Relaxed surfaces of LiRb7Hf22Te48 (P1)

Miller indices refer to the conventional cell with roughly a = 14.0 Å, b = 14.0 Å, c = 15.7 Å, alpha = 94.3°, beta = 81.6°, gamma = 119.9°. A slab's termination, or an adsorbate's site, needn't be the most stable one. Unless it was free, the lattice is the bulk crystal's, which may come from another functional.

A (001) slab (22 Hf, 1 Li, 7 Rb and 48 Te atoms), relaxed in r2SCAN+rVV10 with the first 7 atoms held:
78
Lattice="14.0138 0 0 -6.9975 12.1574 0 0 0 28.2882" pbc="T T F"
Rb 5.692 1.848 14.148
Rb 9.524 3.96 14.137
Rb 5.848 6.319 14.142
Rb 0.121 4.328 14.189
Rb -3.35 9.895 14.202
Rb 3.201 10.084 14.181
Rb -6.956 12.15 14.15
Te 9.356 0.027 7.947
Te 2.362 4.035 7.948
Te -1.169 6.06 7.937
Te 2.369 8.103 7.941
Te 9.327 8.095 7.94
Te -1.163 10.149 7.933
Te 5.846 2.043 8.001
Te -1.178 2.068 7.975
Te 9.337 4.044 8.006
Te 5.86 6.068 8.002
Te 5.822 10.094 7.971
Te -4.614 12.156 7.97
Hf 3.439 1.957 9.647
Hf 10.612 1.998 9.649
Hf 0.034 3.975 9.627
Hf -3.482 6.089 9.617
Hf 3.497 6.081 9.622
Hf 0.007 8.104 9.567
Hf 6.993 8.199 9.642
Hf -3.574 10.147 9.615
Hf 3.57 10.193 9.625
Hf 0.014 12.142 9.616
Hf 7.011 4.052 9.691
Li 0.004 0 9.761
Te 1.193 6.139 11.325
Te -2.286 8.062 11.324
Te 1.114 10.117 11.321
Te 8.165 1.993 11.383
Te 1.24 2.133 11.448
Te -2.288 4.063 11.374
Te 4.661 4.077 11.392
Te 8.217 6.083 11.383
Te 4.65 8.137 11.371
Te 8.243 10.02 11.438
Te -2.339 12.109 11.367
Te 11.56 0.002 11.454
Te 8.076 9.898 16.742
Te 1.149 2.069 16.829
Te 4.632 4.033 16.842
Te 4.621 12.129 16.838
Te 8.155 1.955 16.874
Te 11.685 4.024 16.922
Te 8.16 5.992 16.881
Te -2.308 7.99 16.905
Te 4.583 8.059 16.925
Te 1.085 10.071 16.949
Te -2.349 12.085 16.894
Te 1.16 6.109 16.965
Hf -1.072 1.9 18.588
Hf 5.687 1.932 18.603
Hf 2.313 3.924 18.621
Hf 9.323 3.978 18.627
Hf 5.82 6.04 18.626
Hf -4.667 8.151 18.592
Hf 5.925 10.152 18.563
Hf 2.282 12.086 18.629
Hf -1.161 6.021 18.696
Hf 2.287 8.09 18.708
Hf -1.326 10.117 18.655
Te 7.008 12.09 20.203
Te 3.498 2.04 20.269
Te 10.501 1.954 20.252
Te -0.015 3.96 20.321
Te 6.975 4.001 20.258
Te 3.503 6.032 20.298
Te 10.467 6.015 20.281
Te 6.99 8.07 20.264
Te -3.563 10.044 20.269
Te 3.523 10.123 20.286
Te -0.045 12.125 20.302
Te -0.049 8.064 20.358
